Relaxed structures from a DFT study of In on C's site in SiC (P63mc)

They can include metastable forms and reference structures, such as a clean host or a free molecule. Learned potentials proposed many of the starting structures, and made any amorphous part.

A periodic cell (C91InSi92, charge +5), relaxed in r2SCAN:
184
Lattice="1.5389 7.9964 10.0772 10.7724 7.9964 0 -9.2335 10.6619 0" pbc="T T T"
Si 6.154 5.343 0.005
Si -1.549 7.991 0.009
Si 1.547 7.991 0.009
Si -3.081 10.656 0.004
Si -0.002 10.659 0.009
Si 3.078 10.658 0.003
Si -4.61 13.323 0
Si -1.538 13.323 0.006
Si 1.538 13.322 0.008
Si 4.626 13.32 0.007
Si 3.087 15.99 0.001
Si -0.008 1.783 1.774
C 1.564 2.681 1.848
C 9.199 10.681 1.843
C 0 5.33 1.888
C 3.082 5.332 1.88
C -4.619 7.997 1.884
C -1.541 7.993 1.89
C 1.54 7.993 1.89
C 4.618 7.998 1.883
C 7.693 7.996 1.886
C -6.157 10.662 1.888
C -3.081 10.661 1.887
C -0.002 10.662 1.887
C 3.076 10.661 1.886
C 6.152 10.664 1.879
C -4.616 13.331 1.886
C -1.538 13.326 1.886
C 1.539 13.325 1.887
C 4.617 13.325 1.889
C 7.689 13.329 1.88
C -3.076 15.996 1.889
C 0.002 15.988 1.882
C 3.076 15.989 1.886
C 1.537 18.628 1.851
Si -1.548 4.472 2.485
Si 1.546 4.472 2.485
Si -3.081 7.114 2.509
Si -0.001 7.117 2.516
Si 3.081 7.115 2.507
Si 6.146 7.107 2.515
Si -4.609 9.767 2.515
Si -1.539 9.773 2.514
Si 1.537 9.774 2.512
Si 4.609 9.773 2.507
Si 7.665 9.765 2.485
Si -6.128 12.429 2.488
Si -3.071 12.434 2.509
Si 0.001 12.435 2.518
Si 3.078 12.435 2.516
Si 6.151 12.44 2.51
Si -4.611 15.109 2.509
Si -1.543 15.098 2.509
Si 1.538 15.093 2.514
Si 4.623 15.099 2.51
Si -0.024 17.749 2.488
Si 3.099 17.749 2.489
In 1.566 20.406 4.198
C 1.544 4.468 4.398
C 0 7.109 4.409
C 3.08 7.124 4.403
C -4.617 9.774 4.408
C -1.54 9.773 4.407
C 1.535 9.771 4.405
C 4.602 9.769 4.403
C 7.673 9.764 4.396
C -6.137 12.43 4.402
C -3.066 12.43 4.404
C 0 12.434 4.41
C 3.077 12.436 4.41
C 6.151 12.442 4.408
C 9.229 12.464 4.396
C -4.61 15.108 4.409
C -1.553 15.094 4.405
C 1.538 15.093 4.412
C 4.629 15.098 4.405
C 7.694 15.12 4.404
C -3.08 17.771 4.411
C -0.021 17.752 4.401
C 3.095 17.756 4.401
Si -1.538 8.006 5.034
Si 1.536 8.005 5.03
Si 4.619 8.003 5.036
Si -3.072 10.653 5.036
Si -0.002 10.658 5.027
Si 3.062 10.663 5.029
Si 6.084 10.681 5.043
Si -1.528 13.316 5.037
Si 1.538 13.306 5.036
Si 4.604 13.322 5.038
Si 7.639 13.382 5.048
Si -6.098 16.049 5.045
Si -3.071 15.999 5.043
Si 6.155 15.999 5.042
Si -0.002 5.363 5.057
Si -4.539 13.348 5.051
Si -0.02 15.911 5.051
Si 3.095 15.912 5.052
Si -1.567 18.644 5.061
Si 4.645 18.642 5.065
Si 8.828 10.898 5.222
Si -7.271 13.576 5.237
Si 1.536 18.155 5.243
C 1.539 7.995 6.918
C -3.082 10.661 6.919
C -0.004 10.664 6.918
C 3.079 10.663 6.918
C 6.155 10.662 6.923
C -4.612 13.327 6.928
C -1.54 13.329 6.919
C 1.54 13.329 6.923
C 4.62 13.331 6.921
C 7.692 13.332 6.927
C 10.77 13.329 6.925
C -6.148 15.995 6.925
C -3.076 15.993 6.926
C -0.003 15.986 6.93
C 3.079 15.986 6.931
C 6.156 15.995 6.923
C 9.228 15.992 6.919
C -4.613 18.66 6.92
C -1.542 18.656 6.928
C 4.618 18.654 6.93
C 1.537 18.644 6.979
C -0.008 21.328 6.97
C 3.087 21.328 6.976
Si -0.007 8.886 7.523
Si 3.08 8.885 7.525
Si -1.549 11.553 7.53
Si 1.536 11.552 7.524
Si 4.614 11.56 7.536
Si -7.692 16.884 7.537
Si 7.643 11.584 7.61
Si -3.067 14.22 7.562
Si -0.002 14.199 7.561
Si 3.081 14.201 7.561
Si 6.149 14.228 7.561
Si 9.229 14.229 7.56
Si 1.538 16.812 7.621
Si -4.604 16.89 7.561
Si -1.546 16.873 7.568
Si 4.625 16.872 7.568
Si 7.693 16.884 7.554
Si -3.085 19.545 7.562
Si -0.03 19.529 7.584
Si 3.106 19.527 7.585
Si 6.164 19.541 7.563
Si 1.539 22.243 7.58
Si 4.675 22.242 7.615
C 3.082 8.883 9.431
C -1.568 11.568 9.427
C 1.539 11.555 9.431
C 4.642 11.566 9.43
C -3.082 14.219 9.45
C 6.16 14.221 9.449
C 9.236 14.217 9.45
C 7.696 16.885 9.448
C 10.768 16.881 9.43
C 6.15 19.547 9.449
C 3.078 24.848 9.432
C -0.001 14.213 9.451
C 3.08 14.213 9.452
C -4.618 16.882 9.451
C -1.54 16.88 9.453
C 1.538 16.87 9.479
C 4.616 16.88 9.453
C -3.078 19.549 9.451
C -0.003 19.545 9.456
C 3.076 19.544 9.457
C -1.54 22.218 9.473
C 1.538 22.208 9.453
C 4.623 22.211 9.475
Si 1.537 7.958 9.956
Si -0.04 10.687 9.953
Si 3.114 10.684 9.955
Si -1.547 13.34 10.068
Si 1.539 13.34 10.067
Si 4.626 13.341 10.068
Si -3.077 15.992 10.075
Si 6.157 15.996 10.072
Si 9.222 15.99 10.064
Si -4.607 18.652 10.066
Si 7.68 18.658 10.066
Si 1.53 23.981 10.073

A periodic cell (C91InSi92, charge +4, atomic moments summing to 0.6 μB), relaxed in r2SCAN:
184
Lattice="1.5389 7.9964 10.0772 10.7724 7.9964 0 -9.2335 10.6619 0" pbc="T T T"
Si 6.155 5.343 0.009
Si -4.619 7.994 0.001
Si -1.55 7.984 0.014
Si 1.547 7.985 0.014
Si -3.085 10.653 0.009
Si -0.004 10.654 0.017
Si 3.078 10.655 0.008
Si -4.618 13.323 0.002
Si -1.54 13.322 0.014
Si 1.54 13.321 0.014
Si 4.627 13.318 0.01
Si 3.083 15.992 0.002
C 1.587 2.692 1.797
C 9.185 10.688 1.799
C 1.538 18.604 1.803
C -0.001 5.323 1.891
C 3.085 5.33 1.881
C -4.621 7.995 1.887
C -1.542 7.989 1.894
C 1.541 7.989 1.895
C 4.62 7.996 1.885
C 7.698 7.996 1.89
C -6.161 10.662 1.891
C -3.083 10.657 1.891
C -0.003 10.658 1.894
C 3.076 10.658 1.889
C 6.151 10.662 1.88
C -4.614 13.327 1.889
C -1.538 13.323 1.893
C 1.539 13.323 1.893
C 4.617 13.322 1.891
C 7.687 13.327 1.881
C -3.075 15.996 1.893
C 0.001 15.985 1.885
C 3.076 15.986 1.889
Si 10.773 9.777 1.964
Si -1.551 4.452 2.479
Si 1.549 4.452 2.479
Si -3.083 7.109 2.511
Si -0.001 7.108 2.517
Si 3.083 7.11 2.509
Si 6.152 7.108 2.516
Si -4.616 9.767 2.516
Si -1.541 9.768 2.518
Si 1.537 9.77 2.517
Si 4.611 9.77 2.507
Si 7.68 9.774 2.478
Si -6.143 12.438 2.483
Si -3.074 12.432 2.512
Si 0.001 12.433 2.521
Si 3.078 12.432 2.519
Si 6.152 12.437 2.509
Si -4.611 15.106 2.51
Si -1.542 15.098 2.512
Si 1.538 15.094 2.514
Si 4.62 15.097 2.511
Si -0.006 17.754 2.482
Si 3.082 17.755 2.484
In 1.534 20.409 4.318
C 1.542 4.459 4.399
C -0.002 7.104 4.41
C 3.08 7.119 4.405
C -4.62 9.772 4.41
C -1.542 9.769 4.409
C 1.534 9.768 4.408
C 4.602 9.765 4.404
C 7.678 9.764 4.398
C -6.141 12.429 4.404
C -3.068 12.428 4.407
C 0 12.432 4.412
C 3.077 12.434 4.411
C 6.149 12.439 4.408
C 9.229 12.456 4.398
C -4.609 15.105 4.409
C -1.551 15.093 4.408
C 1.538 15.093 4.413
C 4.627 15.096 4.407
C 7.692 15.117 4.406
C -3.077 17.769 4.412
C -0.017 17.755 4.403
C 3.09 17.757 4.404
Si -1.539 8.002 5.036
Si 1.535 8.001 5.033
Si 4.62 7.998 5.038
Si -3.074 10.65 5.038
Si -0.003 10.655 5.031
Si 3.062 10.66 5.032
Si 6.086 10.677 5.044
Si -1.529 13.314 5.038
Si 1.537 13.307 5.038
Si 4.604 13.321 5.039
Si 7.64 13.377 5.048
Si -6.102 16.041 5.045
Si -3.071 15.996 5.044
Si 6.153 15.997 5.043
Si -0.003 5.355 5.055
Si -4.545 13.343 5.051
Si -0.018 15.916 5.052
Si 3.094 15.917 5.053
Si -1.563 18.644 5.061
Si 4.639 18.642 5.064
Si 8.813 10.905 5.252
Si -7.276 13.569 5.251
Si 1.537 18.155 5.265
C 1.538 7.991 6.917
C -3.084 10.657 6.919
C -0.005 10.66 6.916
C 3.078 10.661 6.916
C 6.156 10.659 6.923
C -4.613 13.324 6.931
C -1.541 13.327 6.919
C 1.54 13.326 6.922
C 4.619 13.329 6.92
C 7.691 13.328 6.93
C 10.768 13.323 6.924
C -6.148 15.99 6.924
C -3.077 15.99 6.928
C -0.002 15.983 6.934
C 3.078 15.985 6.934
C 6.154 15.994 6.925
C 9.229 15.988 6.919
C -4.613 18.657 6.919
C -1.541 18.653 6.931
C 4.615 18.653 6.932
C 1.536 18.627 7.01
C -0.022 21.332 7.001
C 3.094 21.329 6.998
Si -0.007 8.883 7.532
Si 3.079 8.882 7.532
Si -1.55 11.549 7.533
Si 1.535 11.549 7.532
Si 4.613 11.556 7.538
Si -7.692 16.879 7.54
Si 7.64 11.582 7.625
Si -3.067 14.216 7.564
Si -0.002 14.196 7.562
Si 3.08 14.199 7.563
Si 6.148 14.225 7.563
Si 9.229 14.225 7.562
Si 1.538 16.809 7.634
Si -4.607 16.888 7.562
Si -1.546 16.871 7.57
Si 4.623 16.871 7.57
Si 7.694 16.88 7.556
Si -3.086 19.543 7.564
Si -0.031 19.527 7.598
Si 3.104 19.525 7.598
Si 6.163 19.539 7.565
Si 1.537 22.24 7.593
Si 4.673 22.239 7.623
C 3.081 8.881 9.426
C -1.566 11.564 9.418
C 1.539 11.553 9.426
C 4.642 11.564 9.42
C 7.696 16.881 9.45
C 10.768 16.877 9.426
C 3.078 24.846 9.422
C -3.081 14.217 9.451
C -0.002 14.209 9.453
C 3.08 14.209 9.454
C 6.159 14.219 9.451
C 9.236 14.214 9.452
C -4.618 16.881 9.453
C -1.54 16.877 9.455
C 1.537 16.863 9.491
C 4.614 16.877 9.456
C -3.079 19.546 9.454
C -0.005 19.541 9.468
C 3.075 19.541 9.468
C 6.149 19.544 9.451
C -1.544 22.218 9.485
C 1.538 22.206 9.464
C 4.626 22.21 9.483
Si 1.538 7.959 9.978
Si -0.034 10.68 9.974
Si 3.11 10.68 9.975
Si -1.546 13.33 10.066
Si 1.539 13.327 10.067
Si 4.625 13.332 10.066
Si 6.158 15.994 10.074
Si 9.231 15.992 10.064
Si -4.617 18.655 10.067
Si 7.686 18.657 10.064
Si 1.536 23.983 10.074

A periodic cell (C47InSi48, charge +5), relaxed in r2SCAN:
96
Lattice="0 0 10.0772 9.2335 5.3309 0 0 10.6619 0" pbc="T T T"
Si 9.171 7.135 1.808
C 7.631 8.028 1.804
C 1.543 2.673 1.856
C 4.617 2.668 1.874
C 3.081 5.334 1.873
C 6.154 5.325 1.873
C 1.532 7.989 1.871
C 4.61 7.998 1.864
C 3.073 10.66 1.875
C 6.147 10.659 1.863
C 9.232 10.658 1.873
C 7.69 13.316 1.873
C 9.223 15.975 1.852
Si 4.613 4.443 2.492
Si 1.543 4.474 2.475
Si 3.078 7.113 2.481
Si 6.125 7.096 2.472
Si 1.554 9.747 2.458
Si 4.617 9.767 2.491
Si 7.685 9.797 2.47
Si 3.105 12.429 2.459
Si 6.149 12.427 2.482
Si 9.226 12.433 2.491
Si 7.664 15.076 2.477
In 0.37 1.571 4.178
C 3.056 1.769 4.386
C 4.622 4.449 4.393
C 1.559 4.49 4.387
C 3.084 7.133 4.378
C 6.147 7.095 4.376
C 1.531 9.788 4.386
C 4.609 9.771 4.389
C 7.7 9.781 4.373
C 6.14 12.408 4.378
C 9.226 12.424 4.391
C 7.658 15.053 4.389
Si 6.146 5.325 5.044
Si 3.136 5.395 5.035
Si 1.541 7.919 5.043
Si 4.593 8.014 5.029
Si 6.122 10.664 5.03
Si 9.229 10.666 5.043
Si 7.665 13.234 5.032
Si 4.681 13.355 5.043
Si 7.45 8.133 5.117
Si 3.104 10.64 5.058
Si 2.024 3.001 5.278
Si 9.178 15.421 5.266
C 0.004 5.328 6.91
C 3.091 5.335 6.914
C 6.156 5.321 6.911
C 1.544 7.984 6.914
C 4.615 7.991 6.901
C 7.708 7.985 6.92
C 3.088 10.652 6.914
C 6.156 10.658 6.901
C 4.627 13.323 6.916
C 7.693 13.308 6.911
C 1.563 2.671 6.977
C 0.003 10.633 6.972
Si -0.001 3.58 7.543
Si 7.67 6.202 7.542
Si 6.12 8.902 7.542
Si 1.577 11.524 7.548
Si 3.155 3.593 7.608
Si 1.545 6.205 7.556
Si 4.63 6.227 7.555
Si 0.003 8.797 7.601
Si 3.084 8.873 7.554
Si 4.627 11.545 7.554
Si 7.692 11.531 7.554
Si 6.169 14.211 7.557
C 1.542 6.212 9.439
C 4.622 6.22 9.438
C 7.688 6.217 9.423
C 3.072 8.881 9.437
C 6.123 8.899 9.412
C 9.229 8.885 9.425
C 1.545 11.544 9.427
C 7.694 11.54 9.438
C 4.614 11.553 9.437
C 6.161 14.211 9.44
C 3.104 3.568 9.465
C 9.231 14.18 9.459
Si 1.562 2.678 9.965
Si 7.642 8.021 9.952
Si 9.229 15.958 9.962
Si 0 5.339 10.057
Si 6.145 5.321 10.058
Si 3.085 5.351 10.068
Si 1.553 7.978 10.064
Si 4.603 7.992 10.055
Si 3.091 10.65 10.053
Si 6.148 10.669 10.054
Si 4.637 13.318 10.066
Si 7.678 13.305 10.067

A periodic cell (C47InSi48, atomic moments summing to 0.7 μB), relaxed in r2SCAN:
96
Lattice="0 0 10.0772 9.2335 5.3309 0 0 10.6619 0" pbc="T T T"
Si 3.096 5.337 0.005
Si 6.161 5.33 -0.001
Si 1.536 7.973 0.004
Si 4.599 8.002 0.003
Si 6.137 10.666 0.003
Si 4.633 13.334 0.005
Si 7.694 13.302 0.003
C 1.598 2.697 1.778
C 7.632 8.021 1.782
C 9.227 15.914 1.778
C 3.088 5.336 1.885
C 6.161 5.33 1.891
C 1.534 7.978 1.887
C 4.601 7.999 1.883
C 9.23 10.645 1.89
C 3.064 10.663 1.89
C 6.143 10.658 1.885
C 4.631 13.327 1.886
C 7.691 13.305 1.884
Si -0.001 1.766 2.101
Si 3.083 1.787 2.503
Si 1.553 4.438 2.504
Si 4.62 4.441 2.517
Si 3.074 7.106 2.517
Si 6.143 7.114 2.501
Si 1.521 9.759 2.499
Si 4.603 9.772 2.516
Si 7.68 9.758 2.501
Si 6.155 12.427 2.517
Si 9.229 12.421 2.517
Si 7.696 15.082 2.501
In 0.023 1.785 4.38
C 4.622 4.444 4.409
C 1.598 4.539 4.403
C 3.067 7.122 4.404
C 6.039 7.102 4.404
C 1.546 9.723 4.405
C 4.597 9.775 4.41
C 7.656 9.803 4.407
C 3.188 12.444 4.404
C 6.163 12.417 4.404
C 9.226 12.417 4.41
C 7.633 15.003 4.403
Si 0.005 5.313 5.032
Si 6.147 5.322 5.033
Si 3.111 5.375 5.033
Si 1.534 7.951 5.036
Si 4.549 8.012 5.037
Si 3.065 10.672 5.032
Si 6.118 10.678 5.036
Si 4.676 13.333 5.033
Si 7.677 13.26 5.036
Si 1.865 2.857 5.182
Si 7.355 8.129 5.197
Si 9.179 15.627 5.188
C 0 5.319 6.916
C 3.093 5.342 6.922
C 6.155 5.326 6.918
C 1.535 7.976 6.922
C 4.596 8.003 6.924
C 3.07 10.661 6.916
C 6.14 10.663 6.923
C 4.638 13.33 6.922
C 7.693 13.3 6.924
C 1.607 2.702 7.029
C 7.638 8.017 7.022
C 9.226 15.93 7.016
Si 0.007 3.556 7.558
Si 3.134 3.583 7.594
Si 1.546 6.203 7.557
Si 4.621 6.229 7.559
Si 7.679 6.208 7.563
Si 3.059 8.883 7.558
Si 6.103 8.908 7.595
Si 7.688 11.53 7.558
Si 1.548 11.551 7.555
Si 4.609 11.559 7.556
Si 6.169 14.209 7.56
Si 9.231 14.152 7.594
C -0.001 3.554 9.437
C 7.689 6.212 9.439
C 6.106 8.909 9.45
C 1.538 11.546 9.436
C 9.232 14.154 9.447
C 3.134 3.584 9.451
C 1.544 6.201 9.451
C 4.627 6.23 9.452
C 3.06 8.883 9.452
C 7.688 11.53 9.451
C 4.606 11.559 9.451
C 6.172 14.213 9.454
Si 1.58 2.688 10.008
Si 7.657 8.014 10.011
Si 9.231 15.943 10.01
Si 9.232 10.648 10.076
Si 3.067 10.663 10.074

A periodic cell (C47InSi48, charge +5), relaxed in HSE06:
96
Lattice="0 0 10.0772 9.2335 5.3309 0 0 10.6619 0" pbc="T T T"
Si -0.001 5.342 0.006
Si 6.144 5.324 0.007
Si 3.086 5.352 0.012
Si 1.551 7.978 0.011
Si 4.595 7.994 0.01
Si 3.088 10.655 0.006
Si 6.146 10.68 0.009
Si 4.638 13.324 0.012
Si 7.681 13.308 0.012
Si 9.226 7.112 1.734
C 1.559 2.678 1.861
C 4.62 2.668 1.896
C 3.081 5.333 1.896
C 6.154 5.329 1.902
C 1.536 7.992 1.894
C 4.612 7.999 1.894
C 7.666 8.01 1.856
C 3.078 10.661 1.901
C 6.15 10.661 1.893
C 9.232 10.662 1.901
C 7.695 13.321 1.896
C 9.231 15.969 1.864
Si 4.612 4.44 2.518
Si 1.543 4.469 2.495
Si 3.076 7.109 2.506
Si 6.127 7.099 2.495
Si 1.557 9.753 2.492
Si 4.618 9.77 2.518
Si 7.686 9.798 2.493
Si 3.102 12.43 2.493
Si 6.154 12.435 2.506
Si 9.231 12.44 2.519
Si 7.672 15.083 2.496
In 0.032 1.745 4.16
C 4.623 4.446 4.418
C 1.542 4.461 4.407
C 3.077 7.115 4.4
C 6.139 7.102 4.409
C 1.552 9.766 4.407
C 4.609 9.775 4.418
C 7.693 9.79 4.406
C 3.088 12.431 4.406
C 6.155 12.43 4.4
C 9.231 12.43 4.419
C 7.681 15.088 4.411
Si 6.143 5.323 5.072
Si 3.125 5.374 5.054
Si 1.548 7.93 5.057
Si 4.556 8.017 5.053
Si 3.091 10.653 5.071
Si 6.106 10.699 5.055
Si 9.232 10.675 5.07
Si 4.674 13.347 5.055
Si 7.678 13.257 5.054
Si 7.285 8.234 5.236
Si 1.976 2.923 5.256
Si 9.231 15.479 5.257
C 0 5.336 6.935
C 3.083 5.335 6.93
C 6.149 5.326 6.937
C 1.54 7.988 6.931
C 4.609 7.997 6.928
C 3.084 10.657 6.936
C 6.15 10.665 6.929
C 4.624 13.328 6.93
C 7.692 13.318 6.93
C 1.55 2.671 6.985
C 7.686 8.001 6.979
C 0.001 10.647 6.986
Si 0 3.589 7.568
Si 3.145 3.592 7.611
Si 1.545 6.213 7.578
Si 4.618 6.227 7.578
Si 7.664 6.201 7.567
Si 0 8.808 7.611
Si 3.072 8.881 7.577
Si 6.095 8.919 7.602
Si 1.572 11.53 7.568
Si 7.689 11.544 7.578
Si 4.617 11.556 7.577
Si 6.163 14.212 7.578
C 0 3.555 9.452
C 3.115 3.576 9.471
C 1.542 6.211 9.461
C 4.622 6.226 9.462
C 7.693 6.218 9.45
C -0.001 8.841 9.47
C 3.069 8.886 9.461
C 6.117 8.906 9.463
C 1.541 11.549 9.452
C 7.692 11.541 9.461
C 4.612 11.557 9.461
C 6.164 14.216 9.462
Si 1.584 2.691 9.974
Si 7.644 8.023 9.972
Si 9.232 15.94 9.974

A periodic cell (C47InSi48, charge +4, net moment 1 μB), relaxed in HSE06:
96
Lattice="0 0 10.0772 9.2335 5.3309 0 0 10.6619 0" pbc="T T T"
Si 0 5.334 0
Si 3.089 5.346 0.005
Si 6.152 5.328 0.002
Si 1.547 7.979 0.008
Si 4.599 7.998 0.007
Si 3.082 10.659 0
Si 6.145 10.676 0.006
Si 4.636 13.328 0.005
Si 7.687 13.309 0.008
C 1.594 2.697 1.803
C 7.65 8.023 1.812
C 0 10.611 1.814
Si 0.009 1.785 1.935
C 4.625 2.67 1.891
C 0.001 5.325 1.897
C 3.087 5.335 1.891
C 6.161 5.333 1.899
C 1.538 7.989 1.892
C 4.612 8.001 1.892
C 3.073 10.664 1.897
C 6.149 10.664 1.891
C 7.696 13.319 1.893
Si 4.62 4.444 2.51
Si 1.55 4.454 2.482
Si 0 7.103 2.511
Si 3.078 7.11 2.5
Si 6.141 7.111 2.486
Si 1.542 9.759 2.485
Si 4.613 9.775 2.511
Si 7.684 9.783 2.485
Si 3.093 12.442 2.481
Si 6.156 12.436 2.5
Si 7.69 15.089 2.487
In 9.221 7.075 4.313
C 4.625 4.447 4.411
C 1.542 4.455 4.4
C 3.076 7.114 4.396
C 6.14 7.104 4.406
C 1.548 9.766 4.404
C 4.606 9.777 4.413
C 7.692 9.786 4.403
C 3.087 12.433 4.4
C 6.156 12.43 4.396
C 9.231 12.427 4.413
C 7.684 15.089 4.407
Si 3.123 5.371 5.047
Si 4.556 8.017 5.048
Si 4.672 13.346 5.048
Si 7.68 13.26 5.048
Si -0.001 5.338 5.063
Si 6.147 5.325 5.065
Si 1.546 7.933 5.051
Si 3.085 10.656 5.063
Si 6.106 10.698 5.051
Si 1.976 2.92 5.257
Si 7.264 8.244 5.263
Si 9.232 15.475 5.275
C -0.001 5.334 6.929
C 3.084 5.336 6.922
C 6.151 5.327 6.931
C 1.539 7.985 6.926
C 4.606 7.998 6.924
C 3.081 10.658 6.929
C 6.147 10.665 6.925
C 4.625 13.328 6.922
C 7.692 13.315 6.925
C 1.555 2.673 6.989
C 7.67 8.008 7.004
C 9.232 15.96 7.009
Si 3.147 3.592 7.608
Si 1.544 6.211 7.574
Si 4.62 6.227 7.574
Si 7.664 6.2 7.58
Si 0 8.805 7.618
Si 3.07 8.882 7.574
Si 6.09 8.921 7.613
Si 9.231 8.918 7.576
Si 1.569 11.529 7.576
Si 7.689 11.542 7.574
Si 4.614 11.556 7.573
Si 6.165 14.212 7.574
C 0.002 3.557 9.446
C 7.692 6.217 9.448
C 1.544 11.549 9.446
C 3.118 3.576 9.455
C 1.544 6.21 9.457
C 4.624 6.228 9.458
C 0.001 8.838 9.464
C 3.069 8.885 9.458
C 6.117 8.907 9.461
C 7.691 11.54 9.458
C 4.612 11.558 9.457
C 6.167 14.216 9.458
Si 1.58 2.688 9.991
Si 7.656 8.018 9.995
Si 0 10.618 9.996

A periodic cell (C47InSi48, charge +3, net moment 2 μB), relaxed in HSE06:
96
Lattice="0 0 10.0772 9.2335 5.3309 0 0 10.6619 0" pbc="T T T"
Si 0.003 5.332 0
Si 3.093 5.346 0.005
Si 6.155 5.329 0.001
Si 1.547 7.98 0.005
Si 4.601 7.999 0.002
Si 3.081 10.662 -0.001
Si 6.148 10.675 0.003
Si 4.638 13.331 0.005
Si 7.69 13.31 0.004
C 1.59 2.696 1.812
C 7.647 8.02 1.81
C 9.23 15.94 1.813
C 0.002 5.325 1.896
C 3.09 5.34 1.888
C 6.16 5.332 1.896
C 1.538 7.991 1.89
C 4.61 8.003 1.886
C 3.073 10.665 1.896
C 6.15 10.661 1.889
C 4.63 13.332 1.888
C 7.696 13.315 1.887
Si 0.001 1.78 1.977
Si 4.618 4.443 2.514
Si 1.555 4.46 2.494
Si -0.001 7.104 2.514
Si 3.078 7.113 2.504
Si 6.137 7.109 2.489
Si 1.539 9.763 2.488
Si 4.612 9.774 2.512
Si 7.687 9.778 2.486
Si 3.099 12.444 2.493
Si 6.158 12.433 2.504
Si 7.685 15.083 2.493
In 0.053 1.779 4.351
C 4.618 4.444 4.412
C 1.58 4.516 4.403
C 3.074 7.133 4.397
C 6.098 7.096 4.403
C 1.534 9.78 4.404
C 4.605 9.776 4.412
C 7.702 9.765 4.403
C 3.141 12.44 4.403
C 6.163 12.412 4.397
C 9.23 12.429 4.412
C 7.644 15.037 4.404
Si 3.12 5.386 5.043
Si 1.538 7.952 5.047
Si 4.549 8.02 5.046
Si 6.111 10.684 5.048
Si 4.676 13.335 5.043
Si 7.674 13.252 5.045
Si 0.014 5.338 5.055
Si 6.136 5.314 5.056
Si 3.083 10.67 5.054
Si 1.939 2.912 5.219
Si 7.258 8.205 5.242
Si 9.18 15.517 5.241
C 0.004 5.333 6.926
C 3.09 5.342 6.923
C 6.152 5.327 6.927
C 1.54 7.989 6.924
C 4.608 8.002 6.924
C 3.081 10.662 6.926
C 6.151 10.664 6.924
C 4.632 13.33 6.923
C 7.695 13.313 6.925
C 1.583 2.691 7.005
C 7.675 8.004 6.994
C 9.231 15.959 7.004
Si 0.013 3.583 7.57
Si 3.143 3.59 7.605
Si 1.55 6.214 7.569
Si 4.62 6.228 7.569
Si 7.668 6.198 7.577
Si 0.002 8.815 7.608
Si 3.07 8.886 7.569
Si 6.098 8.918 7.604
Si 1.567 11.543 7.569
Si 7.693 11.541 7.57
Si 4.617 11.56 7.568
Si 6.167 14.21 7.569
C 0.004 3.556 9.445
C 7.693 6.218 9.447
C 1.543 11.551 9.446
C 3.126 3.58 9.46
C 1.546 6.211 9.456
C 4.628 6.229 9.455
C 0.003 8.84 9.459
C 3.07 8.888 9.456
C 6.122 8.906 9.455
C 7.694 11.54 9.455
C 4.614 11.558 9.456
C 6.171 14.218 9.456
Si 1.583 2.69 9.999
Si 7.66 8.017 9.998
Si 0.001 10.618 10

A periodic cell (C47InSi48, charge +2, net moment 3 μB), relaxed in HSE06:
96
Lattice="0 0 10.0772 9.2335 5.3309 0 0 10.6619 0" pbc="T T T"
Si 0 5.33 0.011
Si 3.091 5.344 0.015
Si 6.157 5.332 0.011
Si 1.544 7.979 0.014
Si 4.6 8.001 0.015
Si 3.078 10.662 0.011
Si 6.143 10.675 0.014
Si 4.635 13.332 0.015
Si 7.69 13.31 0.015
C 1.586 2.692 1.827
C 7.647 8.023 1.825
C -0.001 10.606 1.825
C 4.626 2.671 1.898
C 0 5.325 1.905
C 3.087 5.336 1.898
C 6.16 5.334 1.906
C 1.538 7.985 1.897
C 4.607 8.002 1.897
C 3.072 10.665 1.905
C 6.145 10.667 1.897
C 7.695 13.316 1.897
Si 9.232 7.106 2.028
Si 4.619 4.444 2.527
Si 1.551 4.456 2.51
Si 3.077 7.108 2.522
Si 6.136 7.112 2.511
Si 1.543 9.754 2.51
Si 4.612 9.775 2.527
Si 7.679 9.787 2.51
Si 3.095 12.443 2.51
Si 6.155 12.438 2.522
Si 9.232 12.434 2.527
Si 7.688 15.085 2.511
In 0.004 1.775 4.41
C 4.624 4.447 4.423
C 1.576 4.506 4.417
C -0.001 7.099 4.423
C 3.078 7.109 4.411
C 6.08 7.11 4.418
C 1.579 9.705 4.416
C 4.609 9.777 4.423
C 7.655 9.842 4.416
C 3.153 12.438 4.416
C 6.157 12.438 4.411
C 7.659 15.039 4.418
Si 0 5.338 5.058
Si 6.15 5.328 5.059
Si 3.121 5.375 5.052
Si 1.555 7.934 5.053
Si 4.555 8.013 5.051
Si 3.085 10.658 5.058
Si 6.109 10.707 5.053
Si 4.677 13.343 5.052
Si 7.678 13.267 5.051
Si 1.924 2.886 5.214
Si 7.311 8.221 5.212
Si 0.004 10.22 5.211
C 0 5.332 6.935
C 3.089 5.338 6.936
C 6.155 5.33 6.935
C 1.54 7.982 6.936
C 4.605 8.002 6.936
C 3.08 10.661 6.935
C 6.144 10.67 6.936
C 4.629 13.333 6.936
C 7.694 13.314 6.935
C 1.578 2.688 7.012
C 7.657 8.019 7.012
C 0.001 10.618 7.011
Si 0.001 3.578 7.575
Si 3.135 3.586 7.612
Si 1.547 6.212 7.576
Si 4.621 6.23 7.576
Si 7.676 6.208 7.574
Si 0.001 8.822 7.61
Si 3.068 8.883 7.576
Si 6.102 8.917 7.61
Si 1.561 11.538 7.575
Si 7.689 11.543 7.576
Si 4.614 11.56 7.576
Si 6.167 14.213 7.576
C 0.001 3.556 9.455
C 3.12 3.578 9.47
C 1.544 6.208 9.466
C 4.626 6.229 9.466
C 7.694 6.219 9.454
C 0.001 8.838 9.468
C 3.067 8.888 9.465
C 6.116 8.909 9.468
C 1.542 11.55 9.455
C 7.692 11.54 9.465
C 4.61 11.56 9.466
C 6.169 14.219 9.466
Si 1.577 2.687 10.017
Si 7.657 8.018 10.016
Si 0 10.618 10.015
